Relaxed structures from a DFT study of the aqueous cleavage of the Hf-N bond of Hf(OH)3-NH2 (a cluster model of the oxidised surface of a nitride of Hf) by water; 3 further explicit waters, hydrolysis

They can include metastable forms and fragments. Learned potentials proposed many of the starting structures.

The reactants' complex (13 H, 1 Hf, 1 N and 7 O atoms, singlet), relaxed in B3LYP-D4 in a continuum of water:
22
pbc="F F F"
O -0.084 0.779 2.542
Hf 0.701 0.622 0.671
O 1.264 -0.179 -1.111
O -0.632 1.925 -0.235
N 2.031 -1.132 1.637
O -0.823 -1.128 0.54
O -1.902 -1.481 -1.861
O -1.737 1.137 -2.531
O 2.26 1.876 0.969
H -0.624 0.18 3.073
H 1.01 -0.996 -1.556
H -1.205 2.487 0.305
H 2.346 -0.908 2.585
H 2.872 -1.336 1.09
H -1.356 1.487 -1.673
H -1.555 -1.11 1.175
H -1.228 -1.31 -0.36
H -1.334 -1.986 -2.462
H -1.868 -0.543 -2.192
H 1.512 -2.012 1.705
H 2.948 2.057 0.314
H -2.598 1.571 -2.627

The products' complex (13 H, 1 Hf, 1 N and 7 O atoms, singlet), relaxed in B3LYP-D4 in a continuum of water:
22
pbc="F F F"
O 2.451 0.131 1.996
Hf 1.306 -0.743 0.513
O -0.024 -1.303 -1.057
O 2.924 -1.583 -0.398
N -2.149 0.167 -1.686
O 0.825 -2.369 1.675
O -1.125 2.221 -0.015
O 1.204 1.15 -0.453
O -0.625 0.107 1.6
H 2.811 1.026 1.937
H -0.258 -2.241 -1.094
H 2.82 -2.065 -1.23
H -2.006 1.066 -1.188
H -1.302 -0.47 -1.466
H -0.174 1.954 -0.238
H 0.096 -2.429 2.305
H -2.22 0.337 -2.694
H -1.107 3.154 0.245
H 1.925 1.758 -0.238
H -3.017 -0.271 -1.361
H -0.99 0.916 1.159
H -1.364 -0.514 1.688
